Relaxed structures: Fm-3m Ag(111) on Fd-3m Gd2Sn2O7(110)

11 cells of Ag(111) on 1 of Gd2Sn2O7(110), with [2-31] along [1-10]; the film is strained by +1.6% and −4.7% in the plane and +1.4% along its normal. The learned potential PET-MAD placed the film on the substrate, for up to three pairs of terminations. DFT then relaxed up to 6 Å on each side of the interface, with the rest of the substrate held and the rest of the film rigid, and the same atoms of each slab alone.

The interface (Ag55Gd20O70Sn20), relaxed in r2SCAN+rVV10:
165
Lattice="7.375 0 0 0 10.4299 0 0 0 44.8" pbc="T T F"
O 1.717 2.606 7.208
O 5.655 2.608 7.208
Sn 7.374 3.713 7.467
Gd 3.686 3.908 7.515
O 1.496 5.179 7.63
O 5.879 5.178 7.631
O 3.687 5.889 8.864
Gd 1.851 1.314 9.236
Gd 5.525 1.315 9.234
Sn 1.758 6.423 9.2
Sn 5.617 6.423 9.2
O 0 7.39 9.168
O 3.686 10.334 9.154
O 7.374 0.163 9.322
O 3.686 2.787 9.282
O -0.001 2.985 9.311
O 2.146 7.835 10.618
O 5.227 7.836 10.618
O 1.62 5.188 10.791
O 5.757 5.188 10.791
Gd 0 9.181 10.937
Sn 3.687 9.184 10.893
Sn 0.001 3.899 11.079
Gd 3.689 3.805 11.184
O 1.586 2.621 11.353
O 5.789 2.622 11.355
O 2.111 10.4 11.354
O 5.262 10.401 11.354
O 0 0.397 12.873
Sn 1.844 1.304 12.873
Sn 5.531 1.304 12.873
O 3.688 2.21 12.873
O 0 4.818 12.873
O 3.688 5.215 12.873
Gd 1.844 6.519 12.873
Gd 5.531 6.519 12.873
O 0 7.822 12.873
O 3.688 8.22 12.873
O 2.125 0 14.436
O 5.25 0 14.436
O 1.563 2.608 14.436
O 5.812 2.608 14.436
Sn 0 3.911 14.717
Gd 3.688 3.911 14.717
Gd 0 9.126 14.717
Sn 3.688 9.126 14.717
O 1.563 5.215 14.998
O 5.812 5.215 14.998
O 2.125 7.822 14.998
O 5.25 7.822 14.998
O 0 0 16.561
Gd 1.844 1.304 16.561
Gd 5.531 1.304 16.561
O 3.688 2.608 16.561
O 0 3.005 16.561
O 3.688 5.612 16.561
Sn 1.844 6.519 16.561
Sn 5.531 6.519 16.561
O 0 7.425 16.561
O 3.688 10.033 16.561
O 1.563 5.215 18.124
O 5.812 5.215 18.124
O 2.125 7.822 18.124
O 5.25 7.822 18.124
Sn 0 3.911 18.404
Gd 3.688 3.911 18.404
Gd 0 9.126 18.404
Sn 3.688 9.126 18.404
O 2.125 0 18.685
O 5.25 0 18.685
O 1.563 2.608 18.685
O 5.812 2.608 18.685
O 7.373 0.395 20.209
Sn 1.824 1.275 20.232
Sn 5.548 1.275 20.231
O 3.685 2.189 20.217
O 3.686 5.264 20.186
Gd 1.856 6.583 20.241
Gd 5.517 6.583 20.24
O 7.374 4.836 20.254
O 7.374 7.845 20.279
O 3.687 8.25 20.312
O 1.548 2.605 21.764
O 5.818 2.608 21.758
O 2.108 10.402 21.768
O 5.262 10.403 21.767
Gd 3.684 3.801 21.882
Sn 7.371 3.911 22.067
Sn 3.686 9.194 22.245
Gd 7.374 9.17 22.225
O 1.627 5.194 22.348
O 5.742 5.196 22.346
O 2.129 7.86 22.506
O 5.245 7.863 22.51
O 3.683 2.804 23.792
O 7.373 0.162 23.865
Gd 1.864 1.325 23.889
Gd 5.503 1.322 23.884
O 7.354 3.067 23.911
Sn 1.763 6.45 23.914
Sn 5.613 6.45 23.913
O 0.001 7.397 23.985
O 3.681 10.305 23.984
O 3.687 5.994 24.288
O 1.518 5.178 25.461
O 5.867 5.206 25.482
Gd 3.687 4.012 25.561
Sn 7.373 3.727 25.807
O 1.812 2.513 25.905
O 5.52 2.478 25.916
Ag 4.927 1.585 27.945
Ag 6.177 6.331 27.888
Ag 1.51 5.411 28.036
Ag 5.547 9.15 28.022
Ag 0.196 0.6 28.1
Ag 3.508 7.293 28.1
Ag 0.831 8.241 28.058
Ag 2.888 10.094 28.059
Ag 2.213 2.497 28.15
Ag 6.869 3.542 28.411
Ag 4.176 4.51 28.439
Ag 0.472 6.637 30.431
Ag 5.198 7.57 30.444
Ag 4.533 10.415 30.419
Ag 1.847 0.916 30.49
Ag 6.555 1.848 30.541
Ag 3.892 2.762 30.515
Ag 1.228 3.779 30.55
Ag 2.5 8.542 30.51
Ag 7.198 9.46 30.494
Ag 5.865 4.763 30.632
Ag 3.125 5.754 30.578
Ag 6.232 0.301 32.892
Ag 3.55 1.25 32.892
Ag 0.868 2.198 32.892
Ag 5.561 3.146 32.892
Ag 2.879 4.094 32.892
Ag 0.198 5.042 32.892
Ag 4.891 5.99 32.892
Ag 2.209 6.939 32.892
Ag 6.902 7.887 32.892
Ag 4.22 8.835 32.892
Ag 1.538 9.783 32.892
Ag 0.489 0.601 35.263
Ag 5.182 1.549 35.263
Ag 2.5 2.498 35.263
Ag 7.194 3.446 35.263
Ag 4.512 4.394 35.263
Ag 1.83 5.342 35.263
Ag 6.523 6.29 35.263
Ag 3.841 7.238 35.263
Ag 1.159 8.187 35.263
Ag 5.853 9.135 35.263
Ag 3.171 10.083 35.263
Ag 2.109 0.897 37.662
Ag 6.802 1.845 37.662
Ag 4.12 2.794 37.662
Ag 1.438 3.742 37.662
Ag 6.131 4.69 37.662
Ag 3.449 5.638 37.662
Ag 0.768 6.586 37.662
Ag 5.461 7.535 37.662
Ag 2.779 8.483 37.662
Ag 0.097 9.431 37.662
Ag 4.79 10.379 37.662

The strained slab of Fm-3m Ag(111) alone (Ag55), relaxed in r2SCAN+rVV10:
55
Lattice="7.375 0 0 0 10.4299 0 0 0 23.04" pbc="T T F"
Ag 2.18 2.522 6.75
Ag 4.192 4.417 6.75
Ag 0.171 0.625 6.751
Ag 4.862 1.574 6.753
Ag 6.875 3.47 6.751
Ag 1.51 5.365 6.75
Ag 6.204 6.315 6.751
Ag 3.522 7.262 6.75
Ag 0.84 8.211 6.75
Ag 5.534 9.158 6.752
Ag 2.852 10.107 6.75
Ag 1.798 0.923 9.146
Ag 6.491 1.873 9.147
Ag 3.81 2.817 9.145
Ag 1.128 3.767 9.144
Ag 5.821 4.717 9.145
Ag 3.14 5.663 9.146
Ag 0.457 6.612 9.145
Ag 5.15 7.56 9.145
Ag 2.469 8.508 9.146
Ag 7.162 9.457 9.144
Ag 4.48 10.405 9.145
Ag 6.114 0.272 11.52
Ag 3.432 1.22 11.52
Ag 0.75 2.168 11.52
Ag 5.444 3.117 11.52
Ag 2.762 4.065 11.52
Ag 0.08 5.013 11.52
Ag 4.773 5.961 11.52
Ag 2.091 6.909 11.52
Ag 6.785 7.858 11.52
Ag 4.103 8.806 11.52
Ag 1.421 9.754 11.52
Ag 0.371 0.572 13.891
Ag 5.065 1.52 13.891
Ag 2.383 2.468 13.891
Ag 7.076 3.416 13.891
Ag 4.394 4.364 13.891
Ag 1.712 5.313 13.891
Ag 6.406 6.261 13.891
Ag 3.724 7.209 13.891
Ag 1.042 8.157 13.891
Ag 5.735 9.105 13.891
Ag 3.053 10.053 13.891
Ag 1.991 0.868 16.29
Ag 6.684 1.816 16.29
Ag 4.002 2.764 16.29
Ag 1.321 3.712 16.29
Ag 6.014 4.661 16.29
Ag 3.332 5.609 16.29
Ag 0.65 6.557 16.29
Ag 5.343 7.505 16.29
Ag 2.661 8.453 16.29
Ag 7.355 9.401 16.29
Ag 4.673 10.35 16.29
